Relaxed structures from a DFT study of interstitial H in amorphous In-Ga-Zn oxide (In:Ga:Zn = 2:2:1)

They can include metastable forms and reference structures, such as a clean host or a free molecule. Learned potentials proposed many of the starting structures, and made any amorphous part.

A periodic cell (Ga28HIn28O98Zn14, charge +1), relaxed in r2SCAN:
169
Lattice="12.9777 0 0 0 12.9777 0 0 0 12.9777" pbc="T T T"
O 5.215 5.688 0.104
O 7.743 7.759 0.079
Ga 9.187 10.73 0.077
Ga 6.132 11.059 0.26
Zn 4.868 3.673 0.388
Zn 2.117 2.439 0.546
In 3.274 6.475 0.456
In 12.753 10.199 0.5
O 5.959 12.875 0.461
O 9.421 3.718 0.713
In 10.863 5.173 0.693
Ga 9.517 7.832 0.723
O 1.843 9.99 0.894
O 9.072 0.657 1.14
O 3.288 0.999 1.058
O 4.673 10.185 1.11
O 7.703 10.864 1.21
O 12.742 12.3 1.155
O 10.02 9.53 1.284
In 6.457 6.814 1.465
Ga 0.485 6.911 1.572
O 12.543 8.478 1.762
O 12.412 5.47 2.033
O 9.744 6.506 1.982
O 4.567 7.437 2.098
In 7.262 0.129 2.172
In 9.631 2.312 2.248
O 1.635 3.229 2.26
O 4.645 3.574 2.328
O 2.103 6.324 2.253
O 7.105 5.163 2.55
O 11.601 2.743 2.634
Zn 3.837 0.214 2.658
Ga 4.584 9.192 2.698
Ga 1.963 10.311 2.744
Ga 0.054 3.956 2.814
Zn 8.342 9.795 2.862
O 7.62 2.247 2.954
O 7.358 8.002 3.028
Ga 12.563 12.344 3.019
Ga 6.326 3.617 3.076
O 0.254 10.622 3.246
O 5.609 0.1 3.414
Ga 3.127 3.274 3.356
In 11.467 9.405 3.41
O 2.901 8.956 3.528
O 2.904 11.7 3.498
O 10.925 11.683 3.466
In 8.631 6.158 3.645
O 8.098 11.78 3.735
In 3.198 6.69 3.934
O 0.198 0.683 4.117
O 5.462 9.836 4.133
O 3.381 1.638 4.204
O 9.62 9.193 4.216
O 9.852 1.285 4.377
Ga 9.648 12.377 4.579
In 11.781 2.084 4.713
O 12.94 3.959 4.653
O 9.115 4.32 4.715
O 2.917 4.528 4.676
O 6.047 3.336 4.908
Zn 6.553 11.398 4.866
O 4.978 6.633 5.043
O 12.314 8.212 4.996
Zn 1.806 0.973 5.139
In 6.519 8.119 5.085
In 5.254 1.206 5.195
In 8.205 2.519 5.187
In 3.567 10.986 5.369
O 8.108 6.804 5.523
O 2.312 7.159 5.759
O 7.254 0.911 5.93
Zn 5.246 4.876 5.892
Ga 0.967 8.347 5.908
Zn 9.206 9.866 5.99
O 7.258 9.851 6.134
O 5.228 12.156 6.075
O 1.567 10.043 6.201
Ga 12.3 4.608 6.269
O 9.754 11.732 6.297
Ga 2.313 4.006 6.42
O 2.337 12.562 6.394
Ga 11.444 7.595 6.548
O 11.556 2.928 6.639
O 10.946 5.82 6.556
O 1.669 2.256 6.734
In 8.796 5.232 6.681
O 4.164 9.535 6.743
Zn 3.945 7.433 6.82
O 12.074 12.94 6.995
H 10.036 3.022 7.075
O 0.871 4.94 7.202
O 10.134 8.655 7.223
In 0.596 11.617 7.168
O 4.832 1.584 7.337
O 9.047 3.145 7.254
O 3.878 4.448 7.26
O 5.839 7.63 7.406
O 6.565 4.777 7.537
O 0.063 7.78 7.479
In 6.564 0.3 7.809
In 6.019 9.738 7.856
Ga 10.364 12.587 7.911
In 2.994 0.875 8.024
In 12.624 1.795 8.086
In 2.78 9.749 8.301
In 5.244 3.317 8.517
Ga 6.544 6.374 8.498
O 8.438 6.373 8.475
O 8.557 12.974 8.527
Ga 9.171 8.12 8.645
In 1.147 6.433 8.685
O 2.903 7.591 8.675
O 10.786 1.179 8.933
O 0.949 10.509 8.939
O 6.311 11.559 8.991
O 3.401 11.924 8.996
O 1.143 0.539 9.058
O 7.805 9.262 9.114
In 8.957 2.156 9.246
O 6.789 1.982 9.315
O 10.492 11.214 9.3
O 4.545 9.597 9.51
O 3.187 2.499 9.664
O 12.92 3.014 9.783
In 8.341 11.301 9.883
O 10.128 3.825 10.04
O 4.938 4.61 10.139
O 9.982 7.472 10.132
Zn 9.389 5.581 10.203
O 6.085 7.118 10.212
Zn 4.145 7.822 10.237
O 1.902 5.226 10.331
O 12.73 6.72 10.311
Ga 4.814 11.365 10.252
In 1.712 11.893 10.322
Zn 1.452 2.03 10.428
Ga 3.279 4.062 10.679
O 4.895 0.173 10.924
Ga 11.38 11.075 10.866
Ga 11.532 3.068 10.972
Ga 11.481 7.789 11.108
In 7.241 8.637 11.196
O 8.657 2.03 11.431
Zn 6.118 5.483 11.376
O 12.955 11.922 11.447
In 6.642 1.087 11.462
O 7.986 5.115 11.472
Ga 0.515 5.528 11.519
O 8.927 9.853 11.466
O 11.989 9.48 11.627
O 6.005 10.339 11.575
O 8.126 12.515 11.584
O 3.248 11.239 11.675
O 11.258 1.498 12.076
O 3.609 8.105 12.097
O 1.171 1.4 12.205
O 12.205 4.363 12.18
Ga 9.574 0.582 12.313
Ga 8.142 3.557 12.381
O 10.538 11.848 12.406
O 3.109 3.908 12.534
Zn 4.003 0.128 12.601
Ga 12.677 0.402 12.613
O 10.802 7 12.632
O 6.449 2.842 12.691
O 1.181 6.604 12.847
Ga 3.342 9.777 12.791

A periodic cell (Ga28HIn28O98Zn14, charge +1), relaxed in HSE06:
169
Lattice="12.9777 0 0 0 12.9777 0 0 0 12.9777" pbc="T T T"
O 5.176 5.698 0.095
O 7.727 7.734 0.06
Ga 9.188 10.696 0.076
Ga 6.146 11.074 0.253
Zn 4.856 3.679 0.379
In 3.293 6.568 0.488
In 12.78 10.188 0.501
O 5.972 12.882 0.473
Zn 2.118 2.391 0.554
O 9.437 3.716 0.689
In 10.879 5.165 0.688
Ga 9.494 7.794 0.72
O 1.854 10.007 0.909
O 9.061 0.669 1.136
O 3.238 0.921 1.075
O 4.677 10.215 1.108
O 7.708 10.864 1.199
O 12.719 12.274 1.15
O 9.982 9.487 1.28
In 6.458 6.801 1.456
Ga 0.493 6.913 1.579
O 12.556 8.487 1.772
O 12.431 5.462 2.016
O 9.738 6.466 1.972
O 4.596 7.468 2.073
In 7.269 0.134 2.177
In 9.629 2.318 2.225
O 1.638 3.228 2.265
O 4.647 3.543 2.322
O 2.12 6.373 2.267
O 7.089 5.151 2.533
O 11.583 2.758 2.634
Zn 3.845 0.216 2.687
Ga 4.6 9.214 2.69
Ga 0.056 3.95 2.811
Zn 8.365 9.776 2.844
Ga 1.977 10.315 2.764
O 7.64 2.256 2.953
O 7.393 7.964 3.011
Ga 12.567 12.343 3.018
Ga 6.324 3.601 3.067
O 0.269 10.628 3.26
O 5.625 0.151 3.415
Ga 3.131 3.278 3.359
In 11.493 9.411 3.435
O 2.927 8.955 3.51
O 2.932 11.682 3.533
O 10.938 11.681 3.473
In 8.617 6.128 3.627
O 8.1 11.798 3.73
In 3.192 6.714 3.953
O 0.183 0.694 4.112
O 5.532 9.808 4.098
O 3.384 1.649 4.222
O 9.644 9.217 4.211
O 9.855 1.287 4.379
O 12.921 3.962 4.644
Ga 9.653 12.377 4.57
In 11.77 2.097 4.698
O 9.098 4.32 4.72
O 2.915 4.539 4.67
O 6.049 3.338 4.896
Zn 6.553 11.384 4.856
O 4.977 6.654 5.034
O 12.321 8.226 5.022
Zn 1.793 0.995 5.148
In 6.541 8.115 5.06
In 5.261 1.218 5.204
In 8.21 2.52 5.178
In 3.546 11.037 5.42
O 8.107 6.789 5.499
O 2.314 7.195 5.761
Zn 5.251 4.888 5.876
Ga 0.963 8.364 5.944
O 7.245 0.951 5.954
Zn 9.212 9.865 5.991
O 7.259 9.836 6.136
O 5.233 12.17 6.051
O 1.56 10.058 6.234
Ga 12.316 4.598 6.276
O 9.746 11.737 6.287
Ga 2.324 4.01 6.421
O 2.324 12.582 6.413
O 10.959 5.811 6.549
O 11.577 2.915 6.632
Ga 11.447 7.587 6.56
O 1.677 2.269 6.733
In 8.805 5.244 6.673
Zn 3.947 7.469 6.815
O 4.162 9.572 6.753
O 12.07 12.903 7.031
H 10.032 3.035 7.079
O 3.897 4.431 7.243
O 0.886 4.958 7.196
O 10.129 8.639 7.224
In 0.612 11.628 7.215
O 9.055 3.169 7.256
O 4.835 1.576 7.351
O 5.832 7.644 7.407
O 6.567 4.797 7.532
O 0.06 7.767 7.495
In 6.569 0.309 7.815
In 6.027 9.74 7.85
Ga 10.345 12.568 7.911
In 2.984 0.9 8.035
In 12.592 1.768 8.092
In 2.792 9.757 8.319
In 5.269 3.325 8.491
Ga 6.55 6.393 8.488
O 8.438 6.383 8.467
O 8.544 12.953 8.527
In 1.153 6.434 8.699
O 2.892 7.607 8.68
Ga 9.175 8.125 8.656
O 10.751 1.173 8.905
O 1.127 0.522 9.045
O 0.973 10.504 8.958
O 6.303 11.558 8.973
O 3.391 11.944 9.005
O 7.801 9.257 9.122
In 8.953 2.159 9.243
O 6.802 1.99 9.3
O 10.475 11.21 9.318
O 4.549 9.613 9.507
O 3.149 2.474 9.643
O 12.887 2.981 9.776
In 8.327 11.303 9.887
O 10.115 3.815 10.059
O 4.936 4.568 10.129
O 10.023 7.456 10.106
Zn 9.375 5.579 10.202
O 6.078 7.117 10.209
Zn 4.142 7.843 10.24
Ga 4.812 11.384 10.24
O 1.905 5.202 10.328
O 12.772 6.739 10.342
In 1.705 11.9 10.326
Zn 1.423 2.016 10.431
Ga 3.279 4.022 10.662
O 4.915 0.174 10.939
Ga 11.365 11.064 10.879
Ga 11.523 3.065 10.982
Ga 11.491 7.779 11.119
In 7.213 8.645 11.198
O 8.65 2.025 11.425
Zn 6.097 5.472 11.366
O 12.943 11.909 11.437
In 6.643 1.102 11.458
O 7.968 5.11 11.461
Ga 0.542 5.524 11.531
O 8.897 9.849 11.46
O 5.992 10.34 11.579
O 8.107 12.526 11.567
O 11.972 9.475 11.655
O 3.235 11.26 11.67
O 11.244 1.482 12.072
O 3.592 8.149 12.096
O 1.142 1.378 12.203
O 12.212 4.368 12.169
Ga 9.555 0.572 12.31
Ga 8.146 3.557 12.368
O 10.511 11.838 12.404
O 3.118 3.788 12.49
Zn 4.017 0.111 12.617
Ga 12.657 0.38 12.607
O 10.789 6.983 12.627
O 6.453 2.852 12.678
Ga 3.348 9.817 12.796
O 1.211 6.586 12.867

A periodic cell (Ga28In28O98Zn14), relaxed in r2SCAN:
168
Lattice="12.9777 0 0 0 12.9777 0 0 0 12.9777" pbc="T T T"
O 5.224 5.695 0.094
O 7.809 7.794 0.12
Ga 9.247 10.746 0.105
Ga 6.186 11.082 0.234
Zn 4.881 3.679 0.393
Zn 2.134 2.425 0.528
In 3.311 6.522 0.451
O 5.998 12.883 0.467
In 10.903 5.18 0.631
In 12.675 10.119 0.624
O 9.452 3.743 0.698
Ga 9.6 7.859 0.743
O 1.841 9.934 0.895
O 3.309 0.99 1.04
O 4.685 10.229 1.059
O 12.733 12.283 1.13
O 9.082 0.785 1.165
O 10.255 9.564 1.181
O 7.742 10.788 1.205
In 6.522 6.739 1.458
Ga 0.509 6.837 1.587
O 12.54 8.36 1.823
O 12.465 5.367 1.973
O 9.864 6.511 1.963
O 4.638 7.455 2.079
In 7.294 0.149 2.178
O 1.668 3.215 2.238
O 4.646 3.577 2.328
O 2.167 6.406 2.26
In 9.574 2.485 2.387
O 7.159 5.004 2.409
O 11.663 2.58 2.574
Ga 4.722 9.222 2.635
Zn 3.839 0.227 2.65
Ga 2.014 10.317 2.72
Ga 0.037 3.839 2.775
O 7.526 2.143 2.986
Zn 8.049 9.765 2.983
Ga 12.579 12.315 3.003
Ga 6.321 3.552 3.088
O 7.519 7.707 3.054
O 0.252 10.551 3.116
O 5.591 0.031 3.406
Ga 3.131 3.297 3.352
In 11.387 9.379 3.4
O 10.969 11.611 3.517
O 2.809 11.779 3.503
In 8.734 5.883 3.553
O 3.117 9.114 3.598
O 8.095 11.806 3.737
O 6.017 9.754 3.762
In 3.267 6.726 3.932
O 0.189 0.622 4.147
O 9.374 3.936 4.144
O 3.398 1.657 4.195
O 9.514 9.219 4.187
O 9.857 1.203 4.412
O 12.96 3.935 4.607
O 2.947 4.574 4.65
Ga 9.656 12.333 4.581
In 11.754 2.054 4.698
Zn 6.491 11.429 4.81
O 6.095 3.359 4.938
O 12.263 8.215 4.992
Zn 1.797 1.011 5.118
O 5.023 6.659 5.06
In 6.704 7.973 5.065
In 5.266 1.198 5.17
In 8.272 2.472 5.25
In 3.412 11.046 5.391
O 8.118 6.414 5.462
O 2.32 7.228 5.712
O 7.227 0.836 5.898
Zn 5.311 4.895 5.923
Ga 0.924 8.351 5.899
Zn 9.201 9.884 5.985
O 5.142 12.114 6.009
O 7.251 9.767 6.106
Ga 12.317 4.548 6.238
O 1.496 10.062 6.182
O 9.733 11.713 6.319
Ga 2.341 4.034 6.387
O 2.268 12.588 6.407
O 10.935 5.756 6.512
Ga 11.414 7.537 6.529
O 11.635 2.881 6.608
O 1.746 2.284 6.696
O 4.146 9.562 6.688
Zn 3.969 7.475 6.788
In 8.829 5.151 6.897
O 12.026 12.924 7.026
O 0.89 4.973 7.147
O 8.791 3.151 7.182
O 3.888 4.479 7.249
O 10.08 8.589 7.168
In 0.555 11.63 7.208
O 4.842 1.587 7.319
O 5.859 7.656 7.408
O 0.034 7.758 7.459
O 6.519 4.839 7.623
In 6.583 0.348 7.815
In 6.019 9.764 7.812
Ga 10.34 12.59 7.937
In 2.985 0.913 8.001
In 12.574 1.791 8.091
In 2.791 9.769 8.288
O 8.553 0.019 8.534
In 5.241 3.335 8.511
O 8.416 6.433 8.548
Ga 6.519 6.425 8.553
O 2.916 7.609 8.646
In 1.167 6.433 8.656
Ga 9.176 8.175 8.665
O 0.965 10.502 8.945
O 1.136 0.555 9.018
O 10.77 1.18 8.989
O 6.305 11.581 8.95
O 3.397 11.95 8.981
In 8.974 2.251 9.123
O 7.802 9.297 9.133
O 6.779 2.006 9.312
O 10.471 11.201 9.311
O 4.554 9.619 9.48
O 3.187 2.497 9.659
O 12.922 3.029 9.759
In 8.327 11.337 9.912
O 10.144 3.9 9.974
O 4.933 4.623 10.144
O 10.063 7.523 10.098
Zn 4.149 7.852 10.226
Ga 4.82 11.388 10.225
O 1.918 5.225 10.302
Zn 9.419 5.651 10.262
O 12.803 6.786 10.308
O 6.079 7.155 10.262
In 1.708 11.921 10.315
Zn 1.435 2.029 10.418
Ga 3.283 4.054 10.679
O 4.928 0.18 10.917
Ga 11.514 3.078 10.925
Ga 11.373 11.122 10.883
Ga 11.545 7.851 11.096
In 7.274 8.658 11.231
O 12.916 12.045 11.338
In 6.673 1.139 11.41
O 8.683 2.089 11.375
Zn 6.132 5.467 11.368
O 8.007 5.163 11.507
Ga 0.541 5.544 11.494
O 8.953 9.886 11.483
O 6.042 10.369 11.544
O 12.045 9.538 11.638
O 8.123 12.565 11.599
O 3.248 11.256 11.651
O 11.262 1.55 12.069
O 12.209 4.391 12.107
O 3.613 8.136 12.078
O 1.171 1.404 12.198
Ga 9.569 0.664 12.344
Ga 8.167 3.575 12.384
O 10.53 11.916 12.406
O 3.128 3.888 12.524
Zn 4.061 0.138 12.598
Ga 12.655 0.42 12.608
O 10.833 7.021 12.583
O 6.457 2.876 12.65
Ga 3.33 9.805 12.774
O 1.221 6.564 12.857

A periodic cell (Ga28In28O98Zn14), relaxed in HSE06:
168
Lattice="12.9777 0 0 0 12.9777 0 0 0 12.9777" pbc="T T T"
O 5.195 5.703 0.089
O 7.805 7.78 0.109
Ga 9.256 10.719 0.102
Ga 6.2 11.089 0.234
Zn 4.875 3.683 0.385
Zn 2.136 2.374 0.537
In 3.335 6.602 0.481
O 6.01 12.879 0.493
In 10.913 5.18 0.632
In 12.688 10.107 0.628
O 9.459 3.752 0.685
Ga 9.594 7.841 0.742
O 1.842 9.958 0.909
O 3.261 0.908 1.061
O 4.686 10.248 1.059
O 12.705 12.258 1.124
O 9.076 0.801 1.16
O 10.252 9.539 1.172
O 7.753 10.774 1.189
In 6.528 6.736 1.446
Ga 0.525 6.839 1.593
O 12.561 8.368 1.836
O 12.482 5.367 1.957
O 9.861 6.492 1.958
O 4.671 7.477 2.055
In 7.297 0.17 2.179
O 1.67 3.212 2.242
O 4.653 3.549 2.322
O 2.187 6.447 2.271
In 9.572 2.497 2.372
O 7.145 5.008 2.399
O 11.653 2.599 2.572
Ga 4.729 9.234 2.627
Zn 3.847 0.213 2.68
Ga 2.02 10.306 2.744
Ga 0.041 3.841 2.771
O 7.534 2.152 2.973
O 7.526 7.696 3.045
Zn 8.065 9.771 2.972
Ga 12.579 12.313 3.001
Ga 6.324 3.549 3.08
O 0.262 10.559 3.135
Ga 3.138 3.299 3.349
O 5.61 0.057 3.423
In 11.41 9.385 3.42
In 8.722 5.871 3.536
O 10.979 11.611 3.524
O 2.845 11.74 3.54
O 3.123 9.08 3.567
O 6.034 9.755 3.743
O 8.1 11.826 3.721
In 3.259 6.743 3.953
O 0.185 0.634 4.133
O 9.358 3.932 4.116
O 3.409 1.665 4.202
O 9.533 9.231 4.17
O 9.865 1.209 4.42
O 12.934 3.948 4.597
O 2.943 4.585 4.637
Ga 9.659 12.337 4.572
In 11.753 2.065 4.679
Zn 6.471 11.447 4.763
O 6.104 3.372 4.926
In 6.713 7.971 5.035
O 12.271 8.229 5.016
Zn 1.794 1.027 5.121
O 5.026 6.683 5.052
In 5.273 1.221 5.181
In 8.285 2.485 5.247
O 8.111 6.397 5.442
In 3.411 11.084 5.444
O 2.323 7.254 5.72
O 7.222 0.882 5.912
Zn 5.34 4.918 5.916
Ga 0.924 8.367 5.929
Zn 9.194 9.868 5.977
O 5.159 12.132 6.004
O 7.244 9.726 6.106
O 1.497 10.073 6.21
Ga 12.338 4.537 6.251
O 9.72 11.703 6.301
Ga 2.364 4.044 6.384
O 2.256 12.605 6.422
O 10.952 5.748 6.518
Ga 11.422 7.529 6.542
O 11.685 2.856 6.6
O 1.789 2.299 6.676
O 4.139 9.591 6.712
Zn 3.962 7.498 6.798
In 8.838 5.179 6.897
O 0.911 4.984 7.147
O 12.013 12.877 7.062
O 8.813 3.187 7.166
O 3.918 4.479 7.23
O 10.078 8.574 7.168
In 0.571 11.636 7.24
O 4.845 1.584 7.332
O 5.832 7.659 7.434
O 0.036 7.745 7.473
O 6.532 4.854 7.632
In 6.577 0.335 7.804
In 6.022 9.756 7.812
Ga 10.309 12.554 7.93
In 2.973 0.941 8.006
In 12.519 1.748 8.114
In 2.796 9.772 8.312
In 5.264 3.341 8.485
O 8.417 6.448 8.544
O 8.526 12.955 8.521
Ga 6.524 6.439 8.56
In 1.172 6.43 8.671
O 2.899 7.621 8.664
Ga 9.185 8.186 8.677
O 6.289 11.572 8.937
O 1.117 0.544 9.001
O 10.712 1.161 8.96
O 0.983 10.504 8.959
O 3.386 11.975 8.993
In 8.965 2.264 9.102
O 7.799 9.291 9.143
O 6.796 2.008 9.286
O 10.449 11.188 9.323
O 4.548 9.634 9.485
O 3.151 2.475 9.64
O 12.881 2.99 9.757
In 8.309 11.337 9.918
O 10.131 3.892 9.981
O 4.935 4.58 10.136
O 10.102 7.509 10.074
Zn 4.147 7.873 10.237
Ga 4.814 11.406 10.217
O 1.915 5.192 10.301
Zn 9.409 5.651 10.261
O 12.843 6.802 10.339
O 6.073 7.154 10.272
In 1.701 11.931 10.315
Zn 1.406 2.019 10.418
Ga 3.285 4.017 10.665
O 4.95 0.18 10.938
Ga 11.497 3.081 10.941
Ga 11.36 11.112 10.887
Ga 11.555 7.844 11.104
In 7.253 8.666 11.238
O 12.902 12.038 11.321
In 6.678 1.162 11.382
O 8.681 2.092 11.366
Zn 6.113 5.454 11.365
O 7.994 5.159 11.497
Ga 0.565 5.541 11.508
O 8.928 9.884 11.478
O 6.032 10.369 11.551
O 3.235 11.275 11.646
O 8.104 12.582 11.581
O 12.032 9.535 11.657
O 11.247 1.539 12.064
O 12.208 4.402 12.1
O 3.594 8.175 12.085
O 1.141 1.385 12.197
Ga 9.549 0.661 12.339
Ga 8.172 3.577 12.373
O 10.505 11.912 12.394
O 3.141 3.775 12.487
Zn 4.082 0.123 12.619
Ga 12.633 0.4 12.6
O 6.46 2.883 12.629
O 10.826 7.01 12.58
Ga 3.327 9.844 12.782
O 1.256 6.542 12.876

A periodic cell (Ga28HIn28O98Zn14, charge +1), relaxed in r2SCAN:
169
Lattice="12.9777 0 0 0 12.9777 0 0 0 12.9777" pbc="T T T"
O 5.221 5.676 0.079
O 7.81 7.763 0.092
Ga 9.239 10.713 0.087
Ga 6.181 11.043 0.214
Zn 4.856 3.656 0.379
In 3.294 6.49 0.429
O 5.993 12.852 0.442
Zn 2.115 2.437 0.532
In 12.661 10.099 0.57
O 9.446 3.709 0.72
In 10.892 5.163 0.679
Ga 9.587 7.84 0.748
O 1.823 9.931 0.887
O 3.349 1.043 1.019
O 4.676 10.214 1.044
O 9.07 0.642 1.128
O 12.733 12.246 1.137
O 10.248 9.546 1.169
O 7.736 10.779 1.195
In 6.497 6.749 1.433
Ga 0.504 6.856 1.583
O 12.556 8.392 1.834
O 12.448 5.403 2.025
O 9.835 6.505 1.994
O 4.613 7.454 2.06
In 7.255 0.138 2.167
In 9.645 2.287 2.245
O 2.154 6.369 2.246
O 1.651 3.219 2.253
O 4.65 3.585 2.322
O 7.168 5.065 2.465
Zn 3.814 0.251 2.642
O 11.612 2.681 2.649
Ga 4.697 9.22 2.625
Ga 1.995 10.31 2.714
Ga 0.054 3.89 2.82
O 7.637 2.215 2.96
O 7.452 7.803 3.004
Zn 8.051 9.788 2.963
Ga 12.593 12.304 3.008
Ga 6.336 3.576 3.055
O 0.262 10.563 3.208
O 5.585 0.149 3.382
Ga 3.135 3.3 3.352
In 11.397 9.4 3.402
O 10.952 11.661 3.484
O 2.838 11.765 3.474
In 8.668 6.061 3.612
O 3.086 9.093 3.582
O 8.073 11.845 3.74
O 5.937 9.804 3.794
In 3.252 6.736 3.909
O 0.201 0.653 4.11
O 3.366 1.663 4.205
O 9.517 9.272 4.171
O 9.853 1.259 4.391
Ga 9.65 12.351 4.569
In 11.778 2.035 4.737
O 12.956 3.908 4.66
O 9.141 4.264 4.717
O 2.939 4.561 4.666
O 6.057 3.329 4.896
Zn 6.521 11.429 4.869
O 5.011 6.648 5.032
O 12.261 8.231 4.998
Zn 1.789 1.006 5.134
In 6.606 8.07 5.058
In 5.23 1.206 5.187
In 8.201 2.475 5.185
In 3.424 11.038 5.372
O 8.171 6.758 5.507
O 2.311 7.213 5.699
O 7.218 0.883 5.938
Zn 5.254 4.873 5.872
Ga 0.932 8.357 5.887
Zn 9.192 9.872 5.991
O 5.133 12.144 5.991
O 7.236 9.843 6.119
O 1.519 10.062 6.186
Ga 12.31 4.588 6.261
O 9.739 11.73 6.3
Ga 2.322 4.02 6.401
O 2.274 12.587 6.405
Ga 11.427 7.576 6.549
O 11.555 2.919 6.65
O 10.955 5.796 6.556
O 1.679 2.275 6.73
In 8.81 5.197 6.686
O 4.162 9.551 6.668
Zn 3.949 7.452 6.784
O 12.047 12.961 6.98
H 10.033 2.995 7.074
O 3.889 4.452 7.243
O 0.883 4.96 7.176
O 10.118 8.645 7.208
In 0.553 11.628 7.196
O 4.83 1.576 7.339
O 9.043 3.113 7.255
O 5.842 7.626 7.391
O 6.573 4.776 7.522
O 0.057 7.776 7.461
In 6.573 0.335 7.84
In 6.015 9.731 7.83
Ga 10.352 12.59 7.914
In 2.982 0.887 8.023
In 12.615 1.797 8.102
In 2.787 9.752 8.264
O 8.558 0.01 8.54
In 5.247 3.324 8.501
Ga 6.554 6.374 8.484
O 8.446 6.361 8.474
O 2.914 7.596 8.636
Ga 9.17 8.113 8.64
In 1.153 6.442 8.671
O 0.956 10.491 8.926
O 6.309 11.559 8.949
O 1.135 0.53 9.041
O 10.789 1.171 8.958
O 3.398 11.923 8.976
O 7.805 9.257 9.106
O 6.79 2.003 9.32
In 8.966 2.162 9.263
O 10.487 11.201 9.28
O 4.545 9.6 9.472
O 3.176 2.486 9.664
O 12.933 3.009 9.793
In 8.337 11.292 9.881
O 10.142 3.829 10.039
O 4.931 4.607 10.122
O 9.982 7.475 10.132
Zn 9.396 5.581 10.215
O 6.101 7.115 10.204
Zn 4.164 7.825 10.208
Ga 4.824 11.361 10.224
O 1.911 5.236 10.311
O 12.74 6.723 10.296
In 1.711 11.879 10.31
Zn 1.448 2 10.446
Ga 3.272 4.056 10.663
Ga 11.384 11.074 10.848
O 4.913 0.159 10.907
Ga 11.539 3.06 10.978
Ga 11.493 7.797 11.094
In 7.293 8.614 11.199
O 8.657 2.042 11.437
Zn 6.123 5.464 11.35
O 12.932 11.975 11.362
In 6.645 1.091 11.468
O 7.991 5.114 11.487
Ga 0.524 5.529 11.503
O 8.956 9.862 11.459
O 6.046 10.329 11.526
O 12.028 9.485 11.601
O 8.122 12.525 11.562
O 3.249 11.239 11.658
O 11.257 1.507 12.091
O 3.607 8.11 12.06
O 1.161 1.379 12.221
O 12.223 4.359 12.168
Ga 9.573 0.582 12.301
Ga 8.146 3.559 12.407
O 10.541 11.866 12.378
O 3.106 3.905 12.517
Zn 4.019 0.099 12.587
Ga 12.66 0.37 12.606
O 10.838 6.991 12.618
O 6.453 2.837 12.706
O 1.195 6.578 12.848
Ga 3.318 9.773 12.769
